Relaxed structures from a DFT study of Si on C's site near the interface of SiO2 on the polar faces of 4H-SiC

They can include metastable forms and reference structures, such as a clean host or a free molecule. Learned potentials proposed many of the starting structures, and made any amorphous part.

A periodic cell (C181H16O126Si241), relaxed in HSE06:
564
Lattice="10.6704 11.089 0 -11.524 11.089 0 -0.8096 0.6209 25.9901" pbc="T T T"
C 4.059 4.633 0.507
C 3.633 15.728 0.5
C -7.93 7.626 0.634
C 3.167 7.622 0.623
C 4.506 12.725 0.64
C 0.968 5.3 0.728
C -4.943 6.865 0.707
C 6.16 6.859 0.697
C -2.827 9.031 0.707
C 8.278 9.025 0.697
C -3.563 12.135 0.739
C 7.538 12.135 0.727
C -6.59 12.722 0.655
C 0.543 16.39 0.729
C 1.886 2.381 0.768
C -1.083 3.053 0.796
C -1.914 6.068 0.809
C 0.174 8.288 0.797
C -5.794 9.818 0.789
C 5.306 9.816 0.773
C -8.78 10.561 0.768
C 2.315 10.56 0.752
C -0.68 11.201 0.765
C 10.424 11.202 0.773
C 1.457 13.472 0.757
C -1.511 14.14 0.798
C -4.491 14.977 0.785
C 6.607 14.986 0.771
C -2.338 17.155 0.812
C -0.242 19.378 0.811
Si 2.751 5.851 1.172
Si -7.897 13.986 1.239
Si 3.199 13.994 1.221
Si 2.324 16.943 1.174
Si -6.223 8.087 1.338
Si 4.88 8.081 1.318
Si 1.886 8.816 1.329
Si -4.065 10.327 1.278
Si 7.039 10.322 1.257
Si 6.171 13.272 1.335
Si -5.787 16.217 1.295
Si 5.308 16.221 1.294
Si -3.669 18.408 1.349
Si 0.607 3.579 1.393
Si -2.361 4.321 1.393
Si -0.228 6.585 1.439
Si -3.245 7.322 1.353
Si -1.12 9.499 1.378
Si -7.064 11.044 1.369
Si 4.033 11.043 1.35
Si 1.024 11.75 1.369
Si -10.065 11.751 1.388
Si -4.929 13.264 1.358
Si 0.179 14.668 1.391
Si -2.787 15.408 1.397
Si -0.652 17.673 1.443
Si 1.468 19.909 1.351
Si -1.541 20.587 1.38
Si -1.894 12.453 1.504
Si 9.205 12.454 1.501
C 2.75 5.842 3.124
C 3.193 14.001 3.14
C 2.323 16.936 3.126
C -3.223 7.32 3.235
C -6.22 8.073 3.22
C 4.884 8.062 3.195
C 1.892 8.8 3.21
C -4.065 10.313 3.195
C 7.045 10.306 3.168
C -7.063 11.037 3.246
C 4.034 11.037 3.232
C 1.028 11.756 3.241
C -4.932 13.239 3.241
C 6.171 13.253 3.214
C -7.905 13.987 3.165
C -5.796 16.198 3.195
C 5.3 16.203 3.195
C -3.648 18.407 3.233
C 1.479 19.896 3.236
C 0.619 3.609 3.268
C -2.362 4.359 3.264
C -0.224 6.571 3.29
C -1.101 9.521 3.26
C -10.056 11.758 3.266
C -1.926 12.477 3.337
C 9.175 12.477 3.334
C 0.192 14.698 3.267
C -2.789 15.446 3.268
C -0.648 17.66 3.294
C -1.522 20.609 3.261
Si 2.341 4.126 3.823
Si 4.448 6.337 3.819
Si 1.494 7.07 3.847
Si -4.507 8.572 3.837
Si 6.591 8.572 3.826
Si 3.598 9.279 3.816
Si 5.772 11.527 3.811
Si 2.736 12.29 3.807
Si -6.216 14.475 3.843
Si 4.882 14.477 3.834
Si 1.913 15.22 3.82
Si 4.02 17.432 3.824
Si 0.209 1.896 3.924
Si -0.653 4.844 3.892
Si -3.661 5.596 3.854
Si -1.518 7.804 3.889
Si -7.491 9.308 3.868
Si 0.616 10.026 3.872
Si 8.729 10.75 3.896
Si -2.374 10.75 3.901
Si -5.354 11.517 3.864
Si -8.34 12.269 3.859
Si -0.221 12.985 3.92
Si -3.229 13.723 3.892
Si 7.872 13.725 3.887
Si -1.08 15.933 3.895
Si -4.088 16.683 3.855
Si 1.07 18.164 3.852
Si -1.943 18.893 3.889
Si 0.193 21.116 3.881
C 2.343 4.125 5.733
C -3.656 5.597 5.746
C 4.454 6.337 5.724
C 1.49 7.07 5.743
C -4.508 8.566 5.736
C 6.59 8.565 5.73
C 3.596 9.262 5.69
C 5.788 11.519 5.682
C 2.723 12.297 5.688
C -6.214 14.466 5.741
C 4.885 14.472 5.739
C 1.915 15.223 5.732
C -4.083 16.684 5.746
C 4.026 17.435 5.728
C 1.065 18.168 5.746
C 0.2 1.898 5.796
C -0.654 4.849 5.767
C -1.514 7.807 5.771
C -7.489 9.306 5.76
C 0.62 10.03 5.77
C -2.376 10.755 5.781
C 8.729 10.753 5.777
C -5.356 11.505 5.755
C -8.341 12.262 5.76
C -0.234 12.988 5.794
C -3.233 13.722 5.77
C 7.872 13.725 5.768
C -1.082 15.939 5.773
C -1.939 18.897 5.771
C 0.198 21.121 5.773
Si 4.037 11.031 6.107
Si 0.64 3.629 6.38
Si -2.367 4.364 6.371
Si 2.763 5.844 6.382
Si -0.219 6.575 6.369
Si -3.234 7.328 6.363
Si -6.212 8.069 6.371
Si 4.888 8.06 6.364
Si -9.188 8.802 6.389
Si 1.902 8.794 6.383
Si -1.089 9.531 6.4
Si -4.084 10.277 6.397
Si 7.021 10.275 6.39
Si -7.061 11.027 6.391
Si -10.042 11.759 6.404
Si 1.047 11.759 6.398
Si -1.954 12.486 6.386
Si 9.151 12.484 6.386
Si -4.943 13.224 6.377
Si 6.161 13.232 6.372
Si -7.913 13.981 6.386
Si 3.185 13.991 6.381
Si 0.213 14.719 6.382
Si -2.798 15.45 6.373
Si -5.794 16.193 6.358
Si 5.302 16.203 6.36
Si 2.333 16.942 6.382
Si -0.642 17.668 6.371
Si -3.659 18.415 6.362
Si -1.507 20.62 6.398
C -2.351 4.373 8.248
C -5.37 5.124 8.245
C -0.227 6.564 8.244
C -3.237 7.335 8.238
C -5.791 16.169 8.24
C -0.636 17.673 8.246
C -3.654 18.415 8.239
C 0.646 3.628 8.258
C 2.759 5.838 8.282
C 4.908 7.988 8.266
C -6.21 8.071 8.265
C 1.854 8.741 8.28
C -9.183 8.808 8.278
C -1.096 9.534 8.286
C -4.088 10.28 8.288
C 7.091 10.262 8.289
C -7.064 11.024 8.286
Si 4.038 11.028 8.268
C -10.043 11.764 8.292
C 0.975 11.781 8.295
C -1.98 12.489 8.257
C 9.154 12.481 8.259
C -4.952 13.208 8.259
C 6.204 13.268 8.261
C -7.914 13.973 8.284
C 3.164 14.051 8.289
C 0.216 14.721 8.261
C -2.793 15.444 8.251
C 2.323 16.965 8.279
C -1.48 20.62 8.281
Si -1.054 3.108 8.85
Si -4.074 3.892 8.836
Si -1.936 6.115 8.826
Si -1.488 14.196 8.85
Si -4.53 14.93 8.836
Si -2.355 17.2 8.825
Si 1.051 5.343 8.911
Si -4.933 6.84 8.889
Si -7.908 7.584 8.917
Si 3.188 7.559 8.928
Si 0.166 8.267 8.903
Si -2.808 9.046 8.904
Si -5.791 9.788 8.922
Si -8.765 10.529 8.916
Si -11.755 11.267 8.909
Si -0.714 11.281 8.911
Si -3.667 12.007 8.917
Si 7.454 12.009 8.928
Si -6.647 12.741 8.94
Si -9.615 13.492 8.924
Si 1.478 13.497 8.938
Si -7.49 15.692 8.918
Si 3.592 15.748 8.919
Si 0.626 16.441 8.912
Si -5.346 17.87 8.889
Si -0.211 19.389 8.902
Si -3.176 20.124 8.904
Si 5.484 9.613 9.013
Si 2.099 10.455 9.002
Si 4.513 12.982 9.046
C -1.044 3.094 10.711
C -1.936 6.121 10.675
C -1.471 14.181 10.711
C -4.539 14.931 10.686
C 6.561 14.945 10.69
C -2.358 17.207 10.673
C 1.052 5.343 10.821
C -4.932 6.835 10.786
C -7.903 7.574 10.822
C 3.194 7.571 10.836
C 0.186 8.289 10.796
C -2.806 9.046 10.798
C -5.79 9.787 10.826
C -8.77 10.528 10.803
C -11.764 11.275 10.8
C -0.681 11.277 10.804
C -3.651 12.012 10.827
C 7.449 12.012 10.842
C -9.616 13.5 10.83
C 1.484 13.497 10.846
C -7.485 15.697 10.825
C 3.608 15.712 10.829
C 0.627 16.432 10.821
C -5.353 17.907 10.79
C -0.226 19.384 10.792
C -3.216 20.131 10.802
C 5.343 9.751 10.893
C 2.282 10.511 10.869
C -6.646 12.74 10.868
C 4.464 12.788 10.944
Si -2.361 4.357 11.099
Si -2.791 15.442 11.093
Si -5.326 5.099 11.393
Si -0.261 6.557 11.402
Si -3.216 7.3 11.389
Si -9.198 8.803 11.421
Si -1.089 9.542 11.399
Si -4.08 10.281 11.441
Si -10.051 11.767 11.409
Si 1.024 11.771 11.44
Si -5.751 16.174 11.393
Si -0.682 17.65 11.398
Si -3.637 18.384 11.391
Si -1.502 20.631 11.4
Si -1.508 1.426 11.46
Si 0.604 3.622 11.458
Si 2.764 5.842 11.458
Si 4.908 8.04 11.499
Si -6.196 8.064 11.465
Si 1.882 8.784 11.454
Si 7.041 10.275 11.474
Si -7.076 11 11.481
Si 4.021 10.999 11.473
Si -1.945 12.517 11.46
Si -4.922 13.251 11.453
Si 6.195 13.27 11.49
Si -7.924 13.99 11.501
Si 3.167 14.014 11.539
Si 0.175 14.712 11.463
Si 2.335 16.942 11.459
C -2.356 4.335 12.822
C -2.786 15.427 12.816
C -5.279 5.082 13.273
C -0.287 6.529 13.301
C -3.197 7.268 13.283
C -9.218 8.798 13.293
C 1.871 8.784 13.322
C -1.084 9.557 13.267
C -4.079 10.279 13.328
C -10.046 11.768 13.265
C 1.038 11.772 13.29
C -5.707 16.166 13.273
C -0.712 17.621 13.297
C -3.622 18.357 13.287
C -1.504 20.647 13.268
C -1.51 1.453 13.437
C 0.565 3.626 13.411
C 2.784 5.854 13.363
C 4.92 8.045 13.432
C -6.178 8.056 13.405
C 7.031 10.281 13.354
C -7.078 10.98 13.403
C 4.018 10.98 13.406
C -1.946 12.543 13.437
C -4.905 13.265 13.383
C 6.205 13.272 13.413
C 0.133 14.717 13.416
C 2.355 16.952 13.363
C -7.942 14.009 13.462
C 3.148 14.021 13.491
Si -0.901 4.793 13.848
Si -3.457 5.436 13.794
Si -1.503 7.813 13.847
Si -1.333 15.883 13.845
Si -3.887 16.524 13.793
Si -1.926 18.903 13.847
Si -2.733 2.883 13.891
Si -6.544 6.301 13.923
Si 4.553 6.289 13.934
Si 1.417 7.06 13.912
Si -10.476 10.048 13.885
Si 0.612 10.045 13.898
Si -2.372 10.775 13.931
Si 8.738 10.776 13.944
Si -3.172 13.971 13.876
Si 0.992 18.165 13.896
Si 0.228 1.874 13.994
Si 2.247 4.193 14.044
Si -4.434 8.526 13.959
Si 6.668 8.523 13.975
Si -7.541 9.216 14.034
Si 3.553 9.212 14.047
Si -5.356 11.518 13.967
Si 5.743 11.518 13.978
Si -8.362 12.236 13.962
Si 2.731 12.237 13.974
Si -0.21 12.967 14.01
Si -6.176 14.5 13.963
Si 4.923 14.509 13.977
Si 1.812 15.293 14.055
C -2.37 4.413 15.139
C -2.807 15.497 15.133
H 0.83 18.24 15.343
H 1.252 7.11 15.359
O -1.56 7.943 15.476
O -10.424 10.216 15.529
O 0.657 10.215 15.542
O -1.977 19.03 15.478
O 4.79 6.147 15.561
O -6.309 6.168 15.552
O -4.107 8.56 15.589
O 7.003 8.557 15.603
O -2.366 10.511 15.561
O 8.752 10.51 15.573
O -5.464 11.532 15.583
O 5.622 11.524 15.592
O -8.57 12.117 15.592
O 2.521 12.111 15.602
O -6.013 14.708 15.593
O 5.088 14.73 15.605
O 0.43 1.66 15.654
O 1.994 4.48 15.66
O -7.773 8.941 15.65
O 3.322 8.941 15.665
O -0.005 12.752 15.67
O 1.545 15.588 15.666
Si -2.612 9.001 16.125
Si -3.025 20.088 16.133
H -2.385 4.458 16.224
Si -9.994 11.635 16.219
Si 1.095 11.633 16.228
H -2.825 15.537 16.218
Si -6.342 15.988 16.525
Si 4.75 16.015 16.526
H -0.701 1.772 17.086
Si 2.399 5.129 17.097
O 2.447 6.744 17.097
Si 3.073 8.243 17.122
Si -8.026 8.251 17.111
Si -5.311 11.84 17.147
H -1.128 12.856 17.096
Si 1.96 16.234 17.099
O 2.004 17.848 17.092
Si 5.787 11.838 17.153
O -4.078 12.862 17.326
O 7.019 12.864 17.322
O -7.649 15.646 17.409
O 3.44 15.67 17.405
O -4.841 5.291 17.664
O -2.353 8.945 17.692
O -6.641 12.559 17.744
O -5.259 16.353 17.66
O -2.765 20.029 17.699
O -6.571 8.188 17.794
O 4.529 8.19 17.805
O -9.877 11.497 17.82
O 1.221 11.491 17.827
O 4.457 12.552 17.752
O -1.083 1.557 17.945
O -5.043 10.409 17.868
O 6.065 10.409 17.873
O -1.512 12.635 17.954
O -9.019 9.105 18.062
O 2.072 9.09 18.071
O 1.502 4.585 18.326
O 1.07 15.687 18.332
Si -2.923 13.244 18.388
Si 8.175 13.25 18.382
O -2.396 3.783 18.508
O -2.817 14.866 18.514
Si -5.531 9.071 18.642
Si 5.573 9.073 18.647
O -2.16 6.481 18.712
O -2.585 17.565 18.712
Si -2.718 7.988 18.936
Si -9.625 10.323 18.937
Si 1.472 10.316 18.942
Si -3.138 19.073 18.941
O -4.327 8.075 19.046
O -4.747 19.164 19.048
Si -6.98 13.306 19.144
Si 4.116 13.31 19.146
Si -5.231 5.043 19.257
O -8.541 13.69 19.279
O 2.556 13.701 19.272
Si -5.655 16.123 19.255
O -6.055 14.574 19.429
O 5.045 14.578 19.416
Si -2.413 5.074 19.486
Si -2.838 16.16 19.489
Si 1.88 3.708 19.649
H -6.279 5.938 19.736
O 0.062 10.018 19.659
Si 1.452 14.805 19.651
H -6.702 17.027 19.722
O -0.363 21.107 19.653
O -3.358 12.547 19.782
O 7.744 12.552 19.776
O -6.248 9.552 19.992
O 4.86 9.562 19.996
O -3.886 5.23 20.138
O -4.312 16.315 20.137
O 0.524 3.007 20.188
O -8.595 10.661 20.162
O 2.505 10.655 20.164
O 0.099 14.099 20.189
O -2.057 8.595 20.264
O -6.569 12.248 20.283
O 4.519 12.258 20.293
O -2.476 19.677 20.269
O -1.318 4.85 20.644
O -1.745 15.941 20.649
Si -7.047 10.764 20.671
Si 4.052 10.768 20.675
Si -1.012 9.688 20.817
Si -1.435 20.777 20.815
O 2.433 4.654 20.872
O 2.006 15.749 20.874
Si -0.518 3.598 21.29
O -1.854 10.976 21.312
O 9.245 10.977 21.305
Si -2.854 12.252 21.28
Si 8.246 12.253 21.275
Si -0.944 14.688 21.292
O -1.558 2.459 21.733
O -1.984 13.548 21.732
O 1.053 6.694 21.757
O 0.624 17.789 21.761
O -0.243 9.01 22.07
O -0.665 20.106 22.072
Si 1.654 5.243 22.172
O -6.582 10.682 22.221
O 4.516 10.683 22.224
O -4.176 12.025 22.207
O 6.922 12.024 22.2
Si 1.226 16.338 22.173
O 0.412 4.216 22.484
O -0.014 15.308 22.486
Si 0.195 7.63 22.759
Si -0.231 18.726 22.764
Si -5.475 11.529 23.064
Si 5.627 11.531 23.062
O -1.124 6.789 23.218
O -1.55 17.882 23.222
O 2.534 5.495 23.506
O 2.107 16.594 23.505
O -6.301 12.66 23.839
O 4.804 12.666 23.835
O 1.149 7.913 24.041
O 0.72 19.011 24.048
O -2.262 4.462 24.119
O -2.693 15.552 24.124
O -7.406 14.788 24.237
O 3.684 14.793 24.226
O -1.329 2.036 24.335
O -6.021 5.998 24.316
O -7.165 8.186 24.282
O 3.937 8.187 24.276
O -4.424 8.25 24.296
O -8.715 10.119 24.349
O 2.373 10.113 24.334
O -2.391 10.378 24.348
O -4.936 10.654 24.298
O 6.17 10.655 24.294
O -11.095 11.248 24.349
O -0.006 11.255 24.339
O -1.771 13.123 24.33
O -6.45 17.082 24.313
O -4.848 19.338 24.285
O -2.81 21.471 24.347
O -8.896 12.673 24.381
O 2.203 12.668 24.363
Si -1.506 5.877 24.487
Si -1.932 16.967 24.489
Si -7.845 16.263 24.61
Si 3.253 16.269 24.606
Si 3.652 13.296 24.747
Si -5.782 7.518 24.831
Si 5.32 7.514 24.822
Si -8.658 8.565 24.776
Si 2.439 8.56 24.765
Si -3.787 9.677 24.843
Si 7.319 9.673 24.835
Si -7.444 13.293 24.76
Si -9.597 11.324 24.918
Si 1.496 11.323 24.901
Si -1.471 11.63 24.895
Si 9.635 11.631 24.901
Si -2.293 3.124 25.062
Si -2.729 14.212 25.065
O -0.1 5.667 25.308
O 7.029 13.233 25.344
O -0.526 16.757 25.309
O -2.545 6.763 25.367
O -4.078 13.233 25.354
O -2.97 17.854 25.37
H 0.994 3.01 25.665
H -4.837 4.52 25.668
H -0.668 8.859 25.694
H -6.633 10.45 25.687
H 4.464 10.448 25.671
H 0.559 14.107 25.653
H -5.27 15.584 25.681
H -1.07 19.952 25.707
